Relaxed structures: AgAlSiTe4

A uniaxial stress strained AgAlSiTe4 along [001]. Positive strain is tensile. Indices refer to the conventional cell of the ordered crystal (I-4). The atoms and the rest of the lattice relaxed, so that the only stress is the imposed one.

AgAlSiTe4 (I-4), relaxed in HSE06 (VASP):
{"group": "I-4", "cell": {"a": 6.167, "c": 11.426}, "sites": [["Ag", "2a", 0, 0, 0], ["Al", "2d", 0, 0.5, 0.75], ["Si", "2b", 0, 0, 0.5], ["Te", "8g", 0.2186, 0.2413, 0.3657]]}

AgAlSiTe4 (I-4), relaxed in PBEsol (Quantum ESPRESSO):
{"group": "I-4", "cell": {"a": 6.021, "c": 11.405}, "sites": [["Ag", "2a", 0, 0, 0], ["Al", "2d", 0, 0.5, 0.75], ["Si", "2b", 0, 0, 0.5], ["Te", "8g", 0.2126, 0.2556, 0.3627]]}

AgAlSiTe4 (I-4), relaxed in LAK (VASP):
{"group": "I-4", "cell": {"a": 6.322, "c": 11.581}, "sites": [["Ag", "2a", 0, 0, 0], ["Al", "2d", 0, 0.5, 0.75], ["Si", "2b", 0, 0, 0.5], ["Te", "8g", 0.2204, 0.2357, 0.3661]]}

AgAlSiTe4 (I-4), relaxed in SCAN+rVV10 (VASP):
{"group": "I-4", "cell": {"a": 6.069, "c": 11.453}, "sites": [["Ag", "2a", 0, 0, 0], ["Al", "2d", 0, 0.5, 0.75], ["Si", "2b", 0, 0, 0.5], ["Te", "8g", 0.2173, 0.2496, 0.3652]]}

AgAlSiTe4 (I-4), relaxed in B1WC (VASP):
{"group": "I-4", "cell": {"a": 6.024, "c": 11.363}, "sites": [["Ag", "2a", 0, 0, 0], ["Al", "2d", 0, 0.5, 0.75], ["Si", "2b", 0, 0, 0.5], ["Te", "8g", 0.2143, 0.2515, 0.364]]}

AgAlSiTe4 (I-4), +0.8% uniaxial strain along [001], relaxed in HSE06 (VASP):
{"group": "I-4", "cell": {"a": 6.148, "c": 11.516}, "sites": [["Ag", "2a", 0, 0, 0], ["Al", "2d", 0, 0.5, 0.75], ["Si", "2b", 0, 0, 0.5], ["Te", "8g", 0.2186, 0.2416, 0.366]]}

AgAlSiTe4 (I-4), +0.8% uniaxial strain along [001], relaxed in PBEsol (Quantum ESPRESSO):
{"group": "I-4", "cell": {"a": 6.003, "c": 11.495}, "sites": [["Ag", "2a", 0, 0, 0], ["Al", "2d", 0, 0.5, 0.75], ["Si", "2b", 0, 0, 0.5], ["Te", "8g", 0.2125, 0.2559, 0.3631]]}

AgAlSiTe4 (I-4), +0.8% uniaxial strain along [001], relaxed in r2SCAN (VASP):
{"group": "I-4", "cell": {"a": 6.142, "c": 11.56}, "sites": [["Ag", "2a", 0, 0, 0], ["Al", "2d", 0, 0.5, 0.75], ["Si", "2b", 0, 0, 0.5], ["Te", "8g", 0.2195, 0.2437, 0.3662]]}

AgAlSiTe4 (I-4), +0.8% uniaxial strain along [001], relaxed in LAK (VASP):
{"group": "I-4", "cell": {"a": 6.302, "c": 11.674}, "sites": [["Ag", "2a", 0, 0, 0], ["Al", "2d", 0, 0.5, 0.75], ["Si", "2b", 0, 0, 0.5], ["Te", "8g", 0.2203, 0.2361, 0.3664]]}

AgAlSiTe4 (I-4), +0.8% uniaxial strain along [001], relaxed in SCAN+rVV10 (VASP):
{"group": "I-4", "cell": {"a": 6.05, "c": 11.544}, "sites": [["Ag", "2a", 0, 0, 0], ["Al", "2d", 0, 0.5, 0.75], ["Si", "2b", 0, 0, 0.5], ["Te", "8g", 0.2173, 0.2498, 0.3655]]}

AgAlSiTe4 (I-4), +0.8% uniaxial strain along [001], relaxed in B1WC (VASP):
{"group": "I-4", "cell": {"a": 6.005, "c": 11.457}, "sites": [["Ag", "2a", 0, 0, 0], ["Al", "2d", 0, 0.5, 0.75], ["Si", "2b", 0, 0, 0.5], ["Te", "8g", 0.2142, 0.2517, 0.3643]]}

AgAlSiTe4 (I-4), +1.6% uniaxial strain along [001], relaxed in HSE06 (VASP):
{"group": "I-4", "cell": {"a": 6.13, "c": 11.608}, "sites": [["Ag", "2a", 0, 0, 0], ["Al", "2d", 0, 0.5, 0.75], ["Si", "2b", 0, 0, 0.5], ["Te", "8g", 0.2185, 0.2418, 0.3663]]}

AgAlSiTe4 (I-4), +1.6% uniaxial strain along [001], relaxed in PBEsol (Quantum ESPRESSO):
{"group": "I-4", "cell": {"a": 5.986, "c": 11.586}, "sites": [["Ag", "2a", 0, 0, 0], ["Al", "2d", 0, 0.5, 0.75], ["Si", "2b", 0, 0, 0.5], ["Te", "8g", 0.2125, 0.256, 0.3634]]}

AgAlSiTe4 (I-4), +1.6% uniaxial strain along [001], relaxed in r2SCAN (VASP):
{"group": "I-4", "cell": {"a": 6.123, "c": 11.652}, "sites": [["Ag", "2a", 0, 0, 0], ["Al", "2d", 0, 0.5, 0.75], ["Si", "2b", 0, 0, 0.5], ["Te", "8g", 0.2194, 0.2439, 0.3665]]}

AgAlSiTe4 (I-4), +1.6% uniaxial strain along [001], relaxed in LAK (VASP):
{"group": "I-4", "cell": {"a": 6.282, "c": 11.766}, "sites": [["Ag", "2a", 0, 0, 0], ["Al", "2d", 0, 0.5, 0.75], ["Si", "2b", 0, 0, 0.5], ["Te", "8g", 0.2202, 0.2365, 0.3667]]}

AgAlSiTe4 (I-4), +1.6% uniaxial strain along [001], relaxed in SCAN+rVV10 (VASP):
{"group": "I-4", "cell": {"a": 6.034, "c": 11.636}, "sites": [["Ag", "2a", 0, 0, 0], ["Al", "2d", 0, 0.5, 0.75], ["Si", "2b", 0, 0, 0.5], ["Te", "8g", 0.2173, 0.2499, 0.3658]]}

AgAlSiTe4 (I-4), +1.6% uniaxial strain along [001], relaxed in B1WC (VASP):
{"group": "I-4", "cell": {"a": 5.988, "c": 11.548}, "sites": [["Ag", "2a", 0, 0, 0], ["Al", "2d", 0, 0.5, 0.75], ["Si", "2b", 0, 0, 0.5], ["Te", "8g", 0.2142, 0.2519, 0.3646]]}

AgAlSiTe4 (I-4), +2.4% uniaxial strain along [001], relaxed in HSE06 (VASP):
{"group": "I-4", "cell": {"a": 6.112, "c": 11.699}, "sites": [["Ag", "2a", 0, 0, 0], ["Al", "2d", 0, 0.5, 0.75], ["Si", "2b", 0, 0, 0.5], ["Te", "8g", 0.2185, 0.2421, 0.3666]]}

AgAlSiTe4 (I-4), +2.4% uniaxial strain along [001], relaxed in PBEsol (Quantum ESPRESSO):
{"group": "I-4", "cell": {"a": 5.97, "c": 11.678}, "sites": [["Ag", "2a", 0, 0, 0], ["Al", "2d", 0, 0.5, 0.75], ["Si", "2b", 0, 0, 0.5], ["Te", "8g", 0.2125, 0.2561, 0.3637]]}

AgAlSiTe4 (I-4), +2.4% uniaxial strain along [001], relaxed in r2SCAN (VASP):
{"group": "I-4", "cell": {"a": 6.106, "c": 11.743}, "sites": [["Ag", "2a", 0, 0, 0], ["Al", "2d", 0, 0.5, 0.75], ["Si", "2b", 0, 0, 0.5], ["Te", "8g", 0.2195, 0.2441, 0.3667]]}

AgAlSiTe4 (I-4), +2.4% uniaxial strain along [001], relaxed in LAK (VASP):
{"group": "I-4", "cell": {"a": 6.263, "c": 11.859}, "sites": [["Ag", "2a", 0, 0, 0], ["Al", "2d", 0, 0.5, 0.75], ["Si", "2b", 0, 0, 0.5], ["Te", "8g", 0.2201, 0.2368, 0.367]]}

AgAlSiTe4 (I-4), +2.4% uniaxial strain along [001], relaxed in SCAN+rVV10 (VASP):
{"group": "I-4", "cell": {"a": 6.016, "c": 11.727}, "sites": [["Ag", "2a", 0, 0, 0], ["Al", "2d", 0, 0.5, 0.75], ["Si", "2b", 0, 0, 0.5], ["Te", "8g", 0.2173, 0.2501, 0.3661]]}

AgAlSiTe4 (I-4), +2.4% uniaxial strain along [001], relaxed in B1WC (VASP):
{"group": "I-4", "cell": {"a": 5.972, "c": 11.639}, "sites": [["Ag", "2a", 0, 0, 0], ["Al", "2d", 0, 0.5, 0.75], ["Si", "2b", 0, 0, 0.5], ["Te", "8g", 0.2142, 0.252, 0.3649]]}

AgAlSiTe4 (I-4), +2.4% uniaxial strain along [001], other dimensions held, relaxed in HSE06 (VASP):
{"group": "I-4", "cell": {"a": 6.168, "c": 11.699}, "sites": [["Ag", "2a", 0, 0, 0], ["Al", "2d", 0, 0.5, 0.75], ["Si", "2b", 0, 0, 0.5], ["Te", "8g", 0.2204, 0.2391, 0.3673]]}

AgAlSiTe4 (I-4), +2.4% uniaxial strain along [001], other dimensions held, relaxed in PBEsol (Quantum ESPRESSO):
{"group": "I-4", "cell": {"a": 6.021, "c": 11.678}, "sites": [["Ag", "2a", 0, 0, 0], ["Al", "2d", 0, 0.5, 0.75], ["Si", "2b", 0, 0, 0.5], ["Te", "8g", 0.2144, 0.2536, 0.3644]]}

AgAlSiTe4 (I-4), +2.4% uniaxial strain along [001], other dimensions held, relaxed in r2SCAN (VASP):
{"group": "I-4", "cell": {"a": 6.161, "c": 11.743}, "sites": [["Ag", "2a", 0, 0, 0], ["Al", "2d", 0, 0.5, 0.75], ["Si", "2b", 0, 0, 0.5], ["Te", "8g", 0.2212, 0.2414, 0.3674]]}

AgAlSiTe4 (I-4), +2.4% uniaxial strain along [001], other dimensions held, relaxed in LAK (VASP):
{"group": "I-4", "cell": {"a": 6.323, "c": 11.859}, "sites": [["Ag", "2a", 0, 0, 0], ["Al", "2d", 0, 0.5, 0.75], ["Si", "2b", 0, 0, 0.5], ["Te", "8g", 0.2217, 0.2339, 0.3675]]}

AgAlSiTe4 (I-4), +2.4% uniaxial strain along [001], other dimensions held, relaxed in SCAN+rVV10 (VASP):
{"group": "I-4", "cell": {"a": 6.069, "c": 11.727}, "sites": [["Ag", "2a", 0, 0, 0], ["Al", "2d", 0, 0.5, 0.75], ["Si", "2b", 0, 0, 0.5], ["Te", "8g", 0.2188, 0.2476, 0.3667]]}

AgAlSiTe4 (I-4), +2.4% uniaxial strain along [001], other dimensions held, relaxed in B1WC (VASP):
{"group": "I-4", "cell": {"a": 6.023, "c": 11.639}, "sites": [["Ag", "2a", 0, 0, 0], ["Al", "2d", 0, 0.5, 0.75], ["Si", "2b", 0, 0, 0.5], ["Te", "8g", 0.216, 0.2493, 0.3656]]}
